Relaxed structures: Pm-3m TmIn3(111) on R-3m PtCoO2(01-12)

2 cells of TmIn3(111) on 4 of PtCoO2(01-12), with [10-1] along [01-1-1]; the film is strained by +0.9% and −4.4% in the plane and +1.3% along its normal. The learned potential PET-MAD placed the film on the substrate, for up to three pairs of terminations. DFT then relaxed up to 6 Å on each side of the interface, with the rest of the substrate held and the rest of the film rigid, and the same atoms of each slab alone.

The interface (20 Co, 30 In, 40 O, 20 Pt and 10 Tm atoms), relaxed in r2SCAN+rVV10:
120
Lattice="0 6.1582 0 -11.2614 0 0 0 0 38.4" pbc="T T F"
O -9.852 2.413 7.594
O -7.036 2.413 7.594
O -4.221 2.413 7.594
O -1.406 2.413 7.594
Pt -9.852 0.534 8.149
Pt -7.037 0.534 8.149
Pt -4.222 0.534 8.149
Pt -1.406 0.534 8.149
Co -11.259 3.49 8.105
Co -8.443 3.49 8.105
Co -5.628 3.49 8.105
Co -2.812 3.49 8.105
O -9.851 4.723 8.561
O -7.036 4.723 8.561
O -4.221 4.723 8.561
O -1.405 4.723 8.561
O -8.445 3.092 9.909
O -5.63 3.092 9.909
O -2.815 3.092 9.909
O 0.001 3.092 9.909
Co -9.854 4.237 10.409
Co -7.038 4.237 10.409
Co -4.223 4.237 10.409
Co -1.407 4.237 10.409
Pt -8.447 1.155 10.453
Pt -5.632 1.155 10.453
Pt -2.816 1.155 10.453
Pt -0.001 1.155 10.453
O -8.446 5.376 10.947
O -5.63 5.376 10.947
O -2.815 5.376 10.947
O 0 5.376 10.947
O -9.853 3.728 12.237
O -7.037 3.728 12.237
O -4.222 3.728 12.237
O -1.407 3.728 12.237
Pt -9.854 1.792 12.759
Pt -7.038 1.792 12.759
Pt -4.223 1.792 12.759
Pt -1.408 1.792 12.759
Co -8.446 4.871 12.759
Co -5.631 4.871 12.759
Co -2.815 4.871 12.759
Co 0 4.871 12.759
O -9.854 6.023 13.282
O -7.039 6.022 13.283
O -4.222 6.022 13.284
O -1.408 6.023 13.282
O -8.442 4.373 14.582
O -5.629 4.385 14.587
O -2.82 4.376 14.583
O 0 4.369 14.581
Pt -11.26 2.432 15.079
Pt -8.452 2.432 15.072
Pt -5.628 2.444 15.075
Pt -2.81 2.434 15.071
Co -9.847 5.522 15.113
Co -7.035 5.537 15.126
Co -4.225 5.54 15.129
Co -1.416 5.525 15.116
O -8.45 0.52 15.614
O -5.631 0.527 15.595
O -2.811 0.523 15.615
O 0.001 0.51 15.604
O -9.825 5 16.937
O -1.441 5.009 16.942
O -7.03 5.055 16.971
O -4.231 5.065 16.982
Pt -9.858 3.054 17.442
Pt -7.03 3.089 17.438
Pt -4.228 3.095 17.445
Pt -1.396 3.057 17.433
Co -8.44 0.017 17.532
Co 0.001 6.093 17.482
Co -2.824 0.033 17.553
Co -5.638 0.061 17.552
O -9.898 1.12 18.03
O -1.347 1.128 18.031
O -7.047 1.186 17.994
O -4.235 1.194 17.993
Tm -5.591 4.361 19.616
Tm -11.244 1.455 19.705
In -0.007 4.535 19.671
In -8.408 3.011 19.887
In -2.792 3.019 19.899
In -5.609 1.236 19.972
In -8.394 6.006 20.116
In -2.815 5.99 20.139
In -1.767 1.389 22.54
In -4.653 2.942 22.535
In -10.294 2.987 22.515
In -10.297 6.043 22.543
Tm -7.489 1.457 22.594
In -7.378 4.512 22.569
Tm -1.824 4.452 22.638
In -4.661 5.988 22.6
In -9.341 1.411 25.22
Tm -3.711 1.411 25.221
In -6.526 2.953 25.221
In -0.898 2.954 25.224
Tm -9.341 4.49 25.221
In -3.711 4.49 25.22
In -6.529 6.033 25.224
In -0.895 6.032 25.221
Tm -11.188 1.408 27.84
Tm -5.557 4.487 27.84
In -5.526 1.408 27.936
In -2.756 2.937 27.933
In -8.386 2.964 27.932
In -11.157 4.487 27.936
In -8.387 6.016 27.933
In -2.755 6.043 27.932
Tm -7.38 1.411 30.495
Tm -1.749 4.491 30.495
In -1.805 1.41 30.704
In -10.207 2.943 30.737
In -4.567 2.945 30.743
In -7.436 4.489 30.704
In -10.197 6.024 30.743
In -4.577 6.023 30.737

The strained slab of Pm-3m TmIn3(111) alone (30 In and 10 Tm atoms), relaxed in r2SCAN+rVV10:
40
Lattice="0 6.1582 0 -11.2614 0 0 0 0 25.6" pbc="T T F"
In -5.502 1.443 7.304
In -8.362 2.992 7.309
In -2.732 2.974 7.307
In -11.133 4.522 7.304
In -8.362 6.053 7.307
In -2.732 6.071 7.309
Tm -11.173 1.443 7.654
Tm -5.543 4.522 7.654
In -1.772 1.444 10.139
In -10.192 3.009 10.119
In -4.561 2.956 10.117
In -7.403 4.523 10.139
In -10.191 6.035 10.117
In -4.561 6.088 10.119
Tm -7.395 1.444 10.204
Tm -1.765 4.523 10.204
In -9.259 1.443 12.796
Tm -3.629 1.444 12.797
In -6.444 2.986 12.797
In -0.816 2.986 12.8
Tm -9.26 4.523 12.797
In -3.629 4.522 12.796
In -6.447 6.065 12.8
In -0.813 6.065 12.797
Tm -11.106 1.44 15.416
Tm -5.475 4.519 15.416
In -5.444 1.44 15.512
In -8.304 2.997 15.508
In -2.675 2.969 15.509
In -11.075 4.52 15.512
In -8.305 6.048 15.509
In -2.673 6.076 15.508
Tm -7.298 1.444 18.071
Tm -1.668 4.523 18.071
In -1.723 1.442 18.28
In -10.126 2.976 18.313
In -4.485 2.978 18.319
In -7.354 4.522 18.28
In -10.116 6.057 18.319
In -4.495 6.055 18.313
